Relaxed surfaces of MgBe4Se5 (I-4)

Miller indices refer to the conventional cell with roughly a = 8.3 Å, c = 5.3 Å. A slab's termination, or an adsorbate's site, needn't be the most stable one. Unless it was free, the lattice is the bulk crystal's, which may come from another functional.

A (210) slab (24 Be, 6 Mg and 30 Se atoms), relaxed in r2SCAN+rVV10:
60
Lattice="5.3298 0 0 0 18.703 0 0 0 23.9982" pbc="T T F"
Se 3.665 18.594 7.004
Se 4.145 7.756 7.137
Se 4.189 3.47 7.183
Se 3.948 11.289 7.334
Se 3.992 14.951 7.35
Mg 2.967 5.607 7.571
Be 2.945 1.797 7.713
Be 2.977 9.437 7.805
Be 2.94 13.124 7.845
Be 2.895 16.746 7.794
Mg 5.206 18.687 9.02
Be 5.25 3.715 9.131
Be 5.226 7.551 9.072
Be 5.288 11.188 9.112
Se 1.158 13.071 9.071
Se 1.39 2.003 9.216
Se 1.093 5.628 9.242
Se 1.288 9.372 9.199
Be 5.272 14.946 9.183
Se 1.362 16.667 9.301
Se 3.778 7.455 10.833
Se 3.929 3.733 10.999
Be 2.564 5.556 10.989
Be 2.629 9.369 11.038
Be 2.582 1.897 11.114
Se 4.118 11.057 11.056
Se 4.079 15.116 11.116
Se 3.803 0.012 11.177
Mg 2.605 13.076 11.155
Be 2.607 16.825 11.187
Se 1.138 1.859 12.822
Be 5.272 3.748 12.812
Mg 5.27 7.497 12.843
Se 1.414 5.457 12.882
Se 1.453 9.516 12.942
Be 5.247 18.677 12.884
Be 5.294 11.205 12.96
Be 5.228 15.018 13.01
Se 1.264 16.84 12.999
Se 1.114 13.119 13.165
Se 4.027 3.906 14.697
Be 2.607 5.627 14.815
Se 3.953 11.202 14.799
Se 3.758 14.945 14.757
Se 4.054 18.571 14.782
Se 3.823 7.503 14.927
Be 2.623 9.386 14.886
Be 2.561 13.022 14.926
Be 2.585 16.859 14.867
Mg 2.541 1.886 14.978
Be 0.23 3.828 16.204
Be 0.275 7.449 16.153
Be 0.312 11.136 16.194
Be 0.28 0.073 16.285
Mg 0.302 14.966 16.427
Se 1.327 5.622 16.648
Se 1.283 9.284 16.665
Se 1.524 17.103 16.815
Se 1.48 12.818 16.861
Se 1 1.98 16.994

A (132) slab (24 Be, 6 Mg and 30 Se atoms), relaxed in r2SCAN+rVV10 with the first 20 atoms held:
60
Lattice="6.4871 0 0 -2.1081 15.3092 0 0 0 24.0889" pbc="T T F"
Se 1.007 3.882 10.915
Be 5.404 3.12 11.107
Be 1.068 6.116 11.136
Se 3.245 6.678 11.096
Mg 3.284 9.197 11.114
Be -0.998 12.263 11.073
Se 1.135 13.024 11.114
Be 1.175 15.289 11.141
Se -0.828 10.038 11.15
Se 5.334 0.881 11.297
Se 4.291 13.079 12.792
Be 6.46 0.003 13.013
Se 2.15 0.565 12.973
Mg 2.189 3.085 12.992
Se 4.564 3.926 13.028
Be 4.394 6.15 12.951
Se 0.041 6.912 12.992
Be 0.081 9.177 13.018
Be 2.201 12.317 12.985
Se 2.131 10.078 13.174
Se 5.182 0.826 7.014
Se 1.082 3.475 7.213
Se 3.584 6.944 7.283
Se -0.957 9.936 7.329
Se 1.112 13.039 7.377
Mg 1.341 5.915 7.626
Be 5.585 2.808 7.755
Be 3.637 9.033 7.788
Be 1.34 15.156 7.802
Be -0.74 12.013 7.858
Se 2.128 9.996 9.012
Mg 6.396 0.053 9.108
Be 2.163 3.071 9.125
Se 4.31 3.845 9.216
Be 4.361 6.134 9.208
Be 0.03 9.226 9.203
Be 2.149 12.237 9.191
Se 4.323 12.845 9.238
Se 2.299 0.836 9.332
Se -0.052 6.992 9.408
Se 3.204 6.977 14.692
Se 5.403 0.803 14.833
Be 3.263 0.03 14.876
Be 1.109 6.222 14.927
Be 3.251 9.223 14.933
Se -1.051 9.798 14.866
Se 1.308 13.125 14.857
Be 5.43 3.065 14.966
Mg -1.08 12.322 14.979
Se 1.015 3.939 15.097
Be 2.408 2.801 16.309
Be 0.441 9.051 16.273
Be 2.532 12.154 16.345
Be -1.904 15.165 16.3
Mg 4.635 5.972 16.489
Se 2.156 0.7 16.701
Se 2.301 10.035 16.799
Se 4.342 3.529 16.851
Se 0.386 7.006 16.884
Se 4.265 13.18 17.082

A (310) slab (32 Be, 8 Mg and 40 Se atoms), relaxed in r2SCAN+rVV10 with the first 26 atoms held:
80
Lattice="10.6595 0 0 2.6649 13.225 0 0 0 24.9" pbc="T T F"
Be 5.316 0.48 10.855
Be 10.646 0.48 10.855
Se 3.997 11.903 11.128
Se 9.327 11.903 11.128
Be 2.651 10.101 11.4
Be 7.981 10.101 11.4
Se 3.842 8.24 11.816
Se 9.172 8.24 11.816
Be 2.679 6.34 11.97
Be 8.008 6.34 11.97
Se 4.152 4.656 12.145
Se 9.482 4.656 12.145
Mg 2.665 2.645 12.45
Mg 7.995 2.645 12.45
Se 4.152 0.634 12.755
Se 9.482 0.634 12.755
Be 5.343 12.175 12.93
Be 10.673 12.175 12.93
Se 6.507 10.275 13.084
Se 11.837 10.275 13.084
Be 5.316 8.415 13.5
Be 10.646 8.415 13.5
Se 1.332 6.613 13.773
Se 6.662 6.613 13.773
Be 5.316 4.81 14.045
Be 10.646 4.81 14.045
Se 4.123 11.156 7.341
Se 9.697 11.343 7.365
Mg 12.32 11.701 7.438
Se 9.146 7.598 7.633
Se 3.865 7.488 7.697
Be 8.523 9.636 8.042
Be 3.16 9.434 8.16
Se 9.364 4.005 8.424
Se 4.041 3.936 8.452
Be 8.303 5.881 8.628
Be 3.003 5.792 8.679
Se 3.977 0.312 9.042
Se 9.222 0.369 9.117
Be 2.991 2.188 9.198
Be 8.248 2.32 9.158
Be 5.309 11.783 9.24
Be 10.487 11.834 9.321
Se 6.855 10.018 9.446
Se 12.135 9.928 9.531
Mg 10.586 7.924 9.687
Mg 5.347 7.992 9.711
Se 1.427 5.94 10.133
Se 6.767 5.953 10.137
Be 5.314 4.233 10.257
Be 10.662 4.218 10.256
Se 1.181 2.329 10.414
Se 6.513 2.35 10.427
Se 6.504 2.941 14.47
Se 1.189 2.959 14.487
Be 5.306 1.055 14.646
Be 10.669 1.075 14.641
Se 4.103 12.571 14.77
Se 9.421 12.569 14.758
Mg 2.692 10.523 15.184
Mg 7.913 10.593 15.217
Se 9.47 8.592 15.366
Se 4.191 8.491 15.458
Be 7.829 6.699 15.575
Be 8.241 3.001 15.73
Be 2.996 3.073 15.714
Be 2.643 6.72 15.663
Se 9.223 4.938 15.779
Se 3.975 4.96 15.862
Be 10.99 12.699 16.22
Be 5.646 12.661 16.273
Se 4.036 1.307 16.463
Se 9.369 1.334 16.463
Be 11.157 9.071 16.737
Be 5.857 8.889 16.863
Se 11.864 11.015 17.202
Se 6.478 10.929 17.267
Mg 9.645 6.819 17.472
Se 7.03 7.178 17.534
Se 12.112 7.349 17.56
